Relaxed point defects in Si (Fd-3m)

Each is one defect in a periodic cell, named by the atoms that it adds and removes. Nearby atoms may have rearranged, and its site needn't be the most stable one. Unless it was free, the lattice is the bulk crystal's, which may come from another functional.

Ir in place of one Si atom (IrSi53, charge -3), relaxed in r2SCAN:
54
Lattice="8.1664 -8.1664 0 8.1664 0 8.1664 0 -8.1664 8.1664" pbc="T T T"
Si 7.659 -6.312 1.985
Si 4.763 -3.403 1.992
Si 1.866 -0.493 1.986
Si 8.87 -10.154 3.381
Si 6.172 -7.465 3.386
Si 3.414 -4.752 3.406
Si 4.776 -6.128 4.736
Si 2.036 -3.389 4.735
Si 7.49 -3.411 4.731
Si 4.756 -0.679 4.733
Si 7.482 -8.852 4.757
Si 10.215 -6.118 4.761
Si 8.917 -12.933 6.129
Si 6.128 -10.207 6.15
Si 11.583 -10.221 6.121
Si 8.846 -7.485 6.133
Si 3.405 -7.417 6.127
Si 6.112 -4.75 6.12
Si 7.504 -11.595 7.477
Si 10.22 -8.86 7.478
Si 4.742 -8.829 7.475
Si 2.105 -6.074 7.521
Si 7.475 -6.109 7.48
Si 12.95 -6.142 7.475
Si 4.768 -3.399 7.505
Si 10.191 -3.377 7.478
Si 7.435 -0.716 7.533
Ir 8.854 -15.644 8.627
Si 11.593 -12.909 8.839
Si 14.275 -10.219 8.837
Si 6.198 -13.009 8.863
Si 8.855 -10.221 8.857
Si 3.328 -10.13 8.864
Si 6.115 -7.479 8.857
Si 11.58 -7.496 8.858
Si 8.838 -4.749 8.86
Si 10.218 -11.591 10.222
Si 12.951 -8.855 10.225
Si 7.488 -8.848 10.207
Si 4.747 -6.113 10.222
Si 10.207 -6.125 10.21
Si 7.478 -3.377 10.223
Si 11.524 -15.667 11.554
Si 8.829 -12.983 11.55
Si 14.311 -12.947 11.59
Si 6.113 -10.22 11.568
Si 11.55 -10.192 11.591
Si 8.846 -7.487 11.594
Si 12.931 -11.568 12.938
Si 10.203 -8.841 12.977
Si 7.492 -6.131 12.976
Si 14.287 -15.719 14.293
Si 11.567 -12.929 14.317
Si 8.78 -10.206 14.297

Ir in place of one Si atom (IrSi53, charge -2, atomic moments summing to 0.4 μB), relaxed in r2SCAN:
54
Lattice="8.1664 -8.1664 0 8.1664 0 8.1664 0 -8.1664 8.1664" pbc="T T T"
Si 7.626 -6.284 1.953
Si 4.76 -3.396 2.002
Si 1.883 -0.519 1.953
Si 8.861 -10.16 3.366
Si 6.158 -7.465 3.369
Si 3.41 -4.748 3.401
Si 7.477 -8.846 4.746
Si 4.781 -6.122 4.735
Si 10.208 -6.115 4.749
Si 2.033 -3.378 4.734
Si 7.488 -3.41 4.741
Si 4.747 -0.671 4.74
Si 8.905 -12.914 6.14
Si 6.127 -10.198 6.138
Si 11.57 -10.209 6.12
Si 8.842 -7.482 6.12
Si 3.416 -7.42 6.137
Si 6.116 -4.753 6.122
Si 7.497 -11.575 7.478
Si 4.754 -8.827 7.477
Si 10.207 -8.845 7.482
Si 7.481 -6.117 7.483
Si 12.931 -6.132 7.478
Si 2.131 -6.04 7.535
Si 4.762 -3.394 7.488
Si 10.191 -3.388 7.481
Si 7.415 -0.726 7.58
Ir 8.859 -15.629 8.612
Si 6.174 -12.982 8.846
Si 3.344 -10.145 8.846
Si 11.611 -12.882 8.85
Si 8.849 -10.209 8.859
Si 14.247 -10.24 8.852
Si 6.118 -7.475 8.86
Si 11.568 -7.487 8.861
Si 8.836 -4.753 8.861
Si 10.217 -11.57 10.221
Si 12.928 -8.855 10.224
Si 7.487 -8.838 10.216
Si 4.757 -6.107 10.222
Si 10.2 -6.123 10.217
Si 7.469 -3.391 10.223
Si 11.527 -15.662 11.538
Si 8.827 -12.968 11.534
Si 14.306 -12.943 11.605
Si 6.111 -10.213 11.568
Si 11.544 -10.187 11.606
Si 8.842 -7.48 11.605
Si 12.926 -11.565 12.941
Si 10.196 -8.829 12.991
Si 7.493 -6.128 12.991
Si 14.28 -15.701 14.314
Si 11.557 -12.929 14.305
Si 8.788 -10.203 14.318

Ir in place of one Si atom (IrSi127, charge -1), relaxed in r2SCAN:
128
Lattice="10.8886 -10.8886 0 10.8886 0 10.8886 0 -10.8886 10.8886" pbc="T T T"
Si 10.302 -8.981 1.927
Si 1.915 -0.576 1.925
Si 7.505 -6.142 2.031
Si 4.747 -3.383 2.03
Si 11.569 -12.9 3.357
Si 8.869 -10.208 3.36
Si 6.13 -7.486 3.398
Si 3.403 -4.757 3.398
Si 10.198 -11.577 4.742
Si 7.501 -8.857 4.737
Si 12.935 -8.843 4.74
Si 10.222 -6.142 4.733
Si 2.031 -3.386 4.735
Si 4.747 -0.666 4.733
Si 4.764 -6.124 4.758
Si 7.49 -3.399 4.76
Si 11.58 -15.643 6.12
Si 8.851 -12.927 6.127
Si 14.285 -12.923 6.1
Si 6.135 -10.196 6.119
Si 11.567 -10.21 6.098
Si 3.407 -7.482 6.13
Si 8.854 -7.491 6.101
Si 6.126 -4.762 6.117
Si 10.21 -14.293 7.482
Si 7.485 -11.566 7.481
Si 12.926 -11.565 7.468
Si 10.212 -8.851 7.468
Si 4.777 -8.84 7.484
Si 15.651 -8.847 7.482
Si 2.048 -6.116 7.488
Si 7.496 -6.131 7.467
Si 12.93 -6.124 7.483
Si 4.757 -3.392 7.466
Si 10.207 -3.397 7.502
Si 7.487 -0.682 7.498
Si 14.299 -15.638 8.846
Si 11.571 -12.925 8.841
Si 17.004 -12.936 8.847
Si 8.853 -10.206 8.841
Si 14.286 -10.211 8.841
Si 6.139 -7.478 8.846
Si 11.566 -7.49 8.841
Si 8.841 -4.772 8.847
Si 11.614 -18.373 8.884
Si 8.855 -15.653 8.854
Si 6.127 -12.923 8.853
Si 3.414 -10.163 8.878
Si 10.22 -17.015 10.206
Si 7.494 -14.284 10.209
Si 12.928 -14.286 10.208
Si 4.766 -11.557 10.205
Si 10.21 -11.567 10.207
Si 15.649 -11.566 10.208
Si 18.37 -8.854 10.206
Si 7.492 -8.848 10.208
Si 12.929 -8.848 10.207
Si 4.812 -6.076 10.197
Si 10.211 -6.127 10.207
Si 15.646 -6.129 10.211
Si 7.446 -3.442 10.2
Si 12.922 -3.403 10.208
Si 2.171 -8.732 10.296
Si 10.12 -0.756 10.378
Ir 11.594 -21.068 11.346
Si 8.883 -18.414 11.555
Si 14.392 -18.276 11.577
Si 6.126 -15.65 11.562
Si 11.576 -15.653 11.575
Si 17.017 -15.648 11.57
Si 19.639 -13.023 11.589
Si 3.365 -12.891 11.554
Si 8.852 -12.925 11.58
Si 14.29 -12.928 11.573
Si 6.126 -10.201 11.575
Si 11.569 -10.208 11.575
Si 17.013 -10.215 11.577
Si 8.85 -7.486 11.573
Si 14.286 -7.49 11.579
Si 11.561 -4.762 11.577
Si 12.945 -17.009 12.933
Si 10.216 -14.29 12.935
Si 15.65 -14.293 12.934
Si 7.488 -11.561 12.935
Si 12.93 -11.568 12.938
Si 18.359 -11.587 12.942
Si 15.651 -8.853 12.934
Si 4.772 -8.832 12.934
Si 10.209 -8.847 12.938
Si 7.485 -6.125 12.934
Si 12.923 -6.124 12.934
Si 10.191 -3.414 12.941
Si 14.252 -21.099 14.234
Si 11.566 -18.418 14.232
Si 17.023 -18.376 14.307
Si 8.848 -15.656 14.288
Si 19.735 -15.667 14.309
Si 14.288 -15.645 14.306
Si 6.121 -12.929 14.288
Si 11.57 -12.927 14.307
Si 16.996 -12.932 14.31
Si 8.851 -10.207 14.307
Si 14.288 -10.208 14.307
Si 11.569 -7.487 14.306
Si 15.654 -17.012 15.661
Si 12.934 -14.282 15.673
Si 18.372 -14.293 15.66
Si 10.216 -11.562 15.671
Si 15.643 -11.569 15.676
Si 12.925 -8.851 15.67
Si 7.495 -8.844 15.673
Si 10.207 -6.134 15.676
Si 17.008 -21.103 17.012
Si 14.285 -18.38 17.011
Si 11.563 -15.656 17.013
Si 17.013 -15.652 17.028
Si 8.847 -12.929 17.023
Si 19.754 -18.393 17.056
Si 14.273 -12.912 17.056
Si 11.57 -10.207 17.053
Si 18.378 -17.017 18.386
Si 15.649 -14.287 18.387
Si 12.919 -11.551 18.44
Si 10.224 -8.86 18.44
Si 17.009 -18.379 19.742
Si 14.285 -15.654 19.743
Si 19.748 -21.133 19.794
Si 11.532 -12.909 19.8

Ir in place of one Si atom (IrSi127, charge +1), relaxed in r2SCAN:
128
Lattice="10.8886 -10.8886 0 10.8886 0 10.8886 0 -10.8886 10.8886" pbc="T T T"
Si 10.213 -8.849 2.028
Si 2.038 -0.677 2.028
Si 7.485 -6.124 2.052
Si 4.765 -3.404 2.052
Si 11.549 -12.931 3.398
Si 8.847 -10.226 3.398
Si 6.12 -7.488 3.401
Si 3.401 -4.769 3.401
Si 10.209 -11.567 4.77
Si 7.485 -8.839 4.762
Si 12.93 -8.848 4.771
Si 4.763 -6.126 4.766
Si 10.198 -6.123 4.762
Si 2.05 -3.404 4.762
Si 7.486 -3.401 4.765
Si 4.765 -0.689 4.762
Si 11.559 -15.654 6.124
Si 8.844 -12.932 6.122
Si 14.293 -12.932 6.127
Si 6.123 -10.216 6.124
Si 11.569 -10.208 6.129
Si 3.399 -7.489 6.124
Si 8.845 -7.485 6.127
Si 6.125 -4.764 6.121
Si 10.208 -14.288 7.482
Si 7.489 -11.568 7.482
Si 12.932 -11.57 7.484
Si 4.759 -8.843 7.486
Si 10.207 -8.845 7.484
Si 15.65 -8.847 7.483
Si 2.046 -6.129 7.487
Si 7.481 -6.121 7.486
Si 12.931 -6.128 7.483
Si 4.768 -3.407 7.486
Si 10.202 -3.399 7.485
Si 7.49 -0.686 7.485
Si 11.546 -18.381 8.849
Si 14.289 -15.655 8.848
Si 8.844 -15.648 8.839
Si 6.129 -12.932 8.839
Si 11.569 -12.929 8.844
Si 17.017 -12.929 8.847
Si 3.395 -10.229 8.85
Si 8.848 -10.208 8.844
Si 14.29 -10.208 8.844
Si 6.121 -7.488 8.847
Si 11.569 -7.486 8.844
Si 8.848 -4.761 8.847
Si 10.209 -16.999 10.202
Si 7.489 -14.287 10.203
Si 12.932 -14.288 10.201
Si 4.777 -11.567 10.203
Si 10.209 -11.568 10.203
Si 15.65 -11.571 10.201
Si 2.015 -8.873 10.227
Si 7.489 -8.845 10.201
Si 12.93 -8.847 10.203
Si 18.36 -8.848 10.203
Si 4.76 -6.128 10.203
Si 10.207 -6.127 10.201
Si 15.649 -6.128 10.203
Si 7.489 -3.399 10.203
Si 12.93 -3.418 10.203
Si 10.232 -0.657 10.223
Si 8.845 -18.372 11.539
Si 3.405 -12.932 11.539
Ir 11.567 -21.099 11.589
Si 14.284 -18.381 11.579
Si 6.125 -15.652 11.552
Si 17.013 -15.653 11.566
Si 11.571 -15.645 11.566
Si 8.849 -12.928 11.566
Si 14.29 -12.929 11.566
Si 19.742 -12.924 11.579
Si 6.132 -10.206 11.566
Si 11.569 -10.208 11.565
Si 17.006 -10.21 11.566
Si 8.849 -7.487 11.566
Si 14.29 -7.487 11.566
Si 11.567 -4.771 11.567
Si 12.933 -17.003 12.924
Si 10.209 -14.288 12.925
Si 15.653 -14.29 12.922
Si 7.489 -11.569 12.925
Si 12.929 -11.568 12.925
Si 18.366 -11.57 12.924
Si 4.773 -8.845 12.924
Si 10.209 -8.847 12.925
Si 15.65 -8.846 12.925
Si 7.487 -6.125 12.922
Si 12.931 -6.127 12.925
Si 10.207 -3.412 12.924
Si 14.292 -21.076 14.287
Si 11.592 -18.373 14.287
Si 17.017 -18.369 14.289
Si 19.731 -15.655 14.289
Si 8.849 -15.646 14.289
Si 14.297 -15.648 14.289
Si 6.13 -12.928 14.289
Si 11.569 -12.928 14.286
Si 17.011 -12.934 14.289
Si 8.849 -10.208 14.286
Si 14.29 -10.207 14.286
Si 11.57 -7.487 14.286
Si 15.653 -17.013 15.647
Si 12.93 -14.288 15.643
Si 18.375 -14.291 15.647
Si 10.209 -11.568 15.646
Si 15.652 -11.566 15.643
Si 7.488 -8.848 15.643
Si 12.931 -8.846 15.646
Si 10.209 -6.126 15.643
Si 17.015 -21.086 17.011
Si 14.295 -18.372 17.012
Si 19.731 -18.369 17.004
Si 11.581 -15.65 17.011
Si 17.013 -15.652 17.009
Si 8.85 -12.926 17.011
Si 14.297 -12.934 17.004
Si 11.569 -10.208 17.004
Si 18.374 -17.013 18.369
Si 15.653 -14.291 18.369
Si 12.933 -11.569 18.357
Si 10.207 -8.845 18.357
Si 19.742 -21.073 19.737
Si 17.01 -18.371 19.728
Si 14.295 -15.656 19.728
Si 11.595 -12.924 19.736

Ir in place of one Si atom (IrSi127, atomic moments summing to 0.4 μB), relaxed in r2SCAN:
128
Lattice="10.8886 -10.8886 0 10.8886 0 10.8886 0 -10.8886 10.8886" pbc="T T T"
Si 10.254 -8.914 1.988
Si 7.496 -6.134 2.038
Si 4.755 -3.393 2.038
Si 1.978 -0.631 1.987
Si 11.558 -12.92 3.38
Si 8.855 -10.219 3.382
Si 6.127 -7.486 3.399
Si 3.402 -4.762 3.399
Si 7.491 -8.849 4.75
Si 10.21 -6.133 4.746
Si 2.04 -3.397 4.749
Si 4.756 -0.678 4.746
Si 10.205 -11.572 4.756
Si 12.932 -8.847 4.756
Si 4.764 -6.125 4.76
Si 7.488 -3.401 4.761
Si 11.57 -15.65 6.121
Si 8.848 -12.93 6.123
Si 14.29 -12.929 6.112
Si 6.128 -10.207 6.121
Si 11.568 -10.21 6.116
Si 3.404 -7.485 6.127
Si 8.848 -7.488 6.112
Si 6.126 -4.763 6.118
Si 10.208 -14.291 7.481
Si 7.487 -11.569 7.481
Si 12.931 -11.57 7.474
Si 4.768 -8.843 7.485
Si 10.208 -8.847 7.475
Si 15.65 -8.847 7.481
Si 2.046 -6.123 7.486
Si 7.488 -6.126 7.476
Si 12.931 -6.127 7.481
Si 4.763 -3.401 7.476
Si 10.206 -3.398 7.492
Si 7.489 -0.683 7.491
Si 8.848 -15.651 8.845
Si 14.295 -15.649 8.845
Si 6.128 -12.929 8.845
Si 11.57 -12.928 8.841
Si 17.012 -12.933 8.846
Si 8.85 -10.208 8.841
Si 14.288 -10.21 8.842
Si 6.129 -7.483 8.845
Si 11.568 -7.489 8.842
Si 8.844 -4.766 8.846
Si 11.576 -18.375 8.864
Si 3.406 -10.201 8.861
Si 10.214 -17.006 10.205
Si 7.491 -14.287 10.205
Si 12.931 -14.288 10.203
Si 4.773 -11.564 10.204
Si 10.209 -11.569 10.204
Si 15.649 -11.57 10.202
Si 18.364 -8.851 10.205
Si 7.49 -8.846 10.203
Si 12.929 -8.848 10.203
Si 4.786 -6.103 10.201
Si 10.208 -6.127 10.203
Si 15.648 -6.129 10.206
Si 7.468 -3.421 10.203
Si 12.927 -3.412 10.205
Si 2.094 -8.801 10.252
Si 10.173 -0.711 10.288
Ir 11.581 -21.084 11.478
Si 8.866 -18.395 11.546
Si 3.383 -12.911 11.546
Si 14.335 -18.332 11.571
Si 6.125 -15.652 11.557
Si 17.015 -15.651 11.565
Si 11.574 -15.649 11.57
Si 19.693 -12.971 11.578
Si 8.85 -12.928 11.571
Si 14.29 -12.929 11.569
Si 6.13 -10.204 11.57
Si 11.569 -10.209 11.569
Si 17.008 -10.213 11.57
Si 8.849 -7.486 11.569
Si 14.288 -7.489 11.571
Si 11.564 -4.768 11.571
Si 12.94 -17.007 12.925
Si 10.211 -14.29 12.929
Si 15.653 -14.293 12.927
Si 7.488 -11.567 12.929
Si 12.93 -11.569 12.931
Si 18.364 -11.578 12.93
Si 4.772 -8.838 12.925
Si 10.209 -8.848 12.931
Si 15.651 -8.849 12.929
Si 7.485 -6.125 12.927
Si 12.929 -6.125 12.929
Si 10.199 -3.412 12.929
Si 14.275 -21.086 14.261
Si 11.581 -18.394 14.26
Si 17.019 -18.374 14.296
Si 8.848 -15.653 14.287
Si 19.734 -15.661 14.297
Si 14.292 -15.648 14.296
Si 6.125 -12.929 14.287
Si 11.569 -12.929 14.295
Si 17.004 -12.932 14.297
Si 8.849 -10.209 14.295
Si 14.29 -10.208 14.294
Si 11.569 -7.487 14.295
Si 15.653 -17.014 15.652
Si 12.931 -14.286 15.657
Si 18.374 -14.292 15.651
Si 10.21 -11.567 15.657
Si 15.648 -11.568 15.659
Si 7.491 -8.847 15.657
Si 12.93 -8.847 15.656
Si 10.208 -6.13 15.658
Si 17.011 -21.096 17.011
Si 14.29 -18.377 17.01
Si 19.742 -18.382 17.028
Si 11.571 -15.654 17.011
Si 17.013 -15.653 17.015
Si 8.848 -12.93 17.017
Si 14.285 -12.924 17.028
Si 11.57 -10.208 17.023
Si 18.375 -17.015 18.376
Si 15.652 -14.29 18.376
Si 12.926 -11.56 18.394
Si 10.216 -8.853 18.394
Si 17.01 -18.376 19.734
Si 14.29 -15.656 19.734
Si 19.744 -21.098 19.762
Si 11.569 -12.919 19.764
